Relaxed structures: Ge/ZnSe0.9375Te0.0625 on GaAs(110)

Each layer is strained to the substrate's lattice, and an alloy is one quasirandom cell.

A superlattice of the two layers (Ge64Se30Te2Zn32), relaxed in r2SCAN:
128
Lattice="7.9917 0 0 0 11.302 0 0 0 32.0903" pbc="T T T"
Ge 5.994 4.284 0.94
Ge 1.999 9.934 0.929
Ge 1.999 4.284 0.963
Ge 5.994 9.927 0.963
Ge 0.001 0.026 1.095
Ge 3.996 0.026 1.095
Ge 0.004 5.671 1.118
Ge 3.993 5.672 1.118
Ge 3.999 1.575 2.997
Ge 7.99 1.575 2.997
Ge 1.998 2.98 3.018
Ge 5.994 2.989 3.008
Ge 4 7.241 3
Ge 7.989 7.241 3
Ge 1.998 8.648 3.006
Ge 5.994 8.657 3.038
Ge 0 0.146 4.991
Ge 3.996 0.146 4.991
Ge 1.998 4.383 5.015
Ge 5.994 4.384 5.011
Ge 0.001 5.797 4.985
Ge 3.995 5.797 4.985
Ge 1.998 10.036 5.013
Ge 5.994 10.039 5.037
Ge 0.001 1.564 6.986
Ge 3.995 1.564 6.986
Ge 1.998 2.976 7.012
Ge 5.994 2.975 7.009
Ge 0.001 7.21 6.985
Ge 3.995 7.21 6.985
Ge 1.998 8.624 7.008
Ge 5.994 8.621 7.019
Ge 0 0.148 8.981
Ge 3.996 0.148 8.981
Ge 1.998 4.387 9.006
Ge 5.994 4.387 9.006
Ge 0.001 5.798 8.981
Ge 3.995 5.798 8.981
Ge 1.998 10.037 9.005
Ge 5.994 10.037 9.008
Ge 0 1.559 10.976
Ge 3.995 1.559 10.976
Ge 1.998 2.971 11.001
Ge 5.994 2.971 11.005
Ge 0 7.208 10.976
Ge 3.995 7.208 10.976
Ge 1.998 8.621 11.005
Ge 5.994 8.619 11
Ge 3.996 0.166 12.979
Ge 7.991 0.166 12.979
Ge 1.998 4.402 12.992
Ge 5.993 4.406 12.997
Ge 0.001 5.816 12.981
Ge 3.994 5.816 12.981
Ge 1.998 10.058 12.996
Ge 5.993 10.059 12.982
Ge 1.997 2.837 14.879
Ge 5.993 2.848 14.891
Ge 1.997 8.5 14.891
Ge 5.993 8.506 14.869
Ge 3.998 1.449 15.054
Ge 7.989 1.449 15.054
Ge 3.999 7.109 15.05
Ge 7.987 7.109 15.05
Zn 0.006 5.617 16.919
Zn 3.989 5.616 16.919
Zn 0.004 11.279 16.942
Zn 3.99 11.279 16.942
Se 1.997 4.145 16.99
Se 5.993 4.141 17.018
Se 1.997 9.791 17.027
Se 5.993 9.788 16.991
Zn 5.993 8.222 18.891
Se 0.017 1.297 19.026
Se 3.977 1.297 19.026
Zn 1.997 2.709 18.994
Zn 5.993 2.672 19.013
Se 0.021 6.872 19.026
Se 3.973 6.872 19.026
Zn 1.997 8.313 19.01
Se 1.997 4.099 21.012
Se 5.993 4.093 21.013
Zn 3.998 5.506 21.049
Zn 7.988 5.506 21.049
Se 1.997 9.743 21.009
Te 5.993 9.739 20.985
Zn 0.086 11.246 21.046
Zn 3.909 11.246 21.046
Zn 1.998 2.711 23.027
Zn 5.993 2.691 23.019
Zn 1.998 8.339 23.019
Se 0.013 1.297 23.067
Se 3.983 1.297 23.067
Se 0.018 6.894 23.061
Se 3.977 6.894 23.061
Zn 5.993 8.262 23.101
Se 1.998 4.093 25.027
Se 5.994 4.095 25.025
Se 1.998 9.744 25.023
Se 5.994 9.75 25.027
Zn 0.012 5.489 25.055
Zn 3.984 5.489 25.055
Zn 0.007 11.162 25.055
Zn 3.989 11.162 25.055
Zn 5.994 8.258 26.947
Se 0.014 1.295 27.044
Se 3.983 1.294 27.044
Zn 1.998 2.708 27.02
Zn 5.994 2.689 27.023
Se 0.02 6.892 27.049
Se 3.977 6.892 27.049
Zn 1.998 8.339 27.021
Se 1.999 4.088 29.032
Se 5.995 4.085 29.025
Se 1.998 9.736 29.025
Zn 3.999 5.487 29.061
Zn 7.991 5.487 29.061
Te 5.994 9.731 29.054
Zn 0.087 11.229 29.068
Zn 3.909 11.229 29.068
Se 0.016 1.355 31.075
Se 3.981 1.355 31.075
Zn 5.995 2.82 31.138
Se 0.018 6.94 31.072
Se 3.979 6.941 31.072
Zn 1.999 8.461 31.137
Zn 1.999 2.844 31.156
Zn 5.995 8.362 31.255
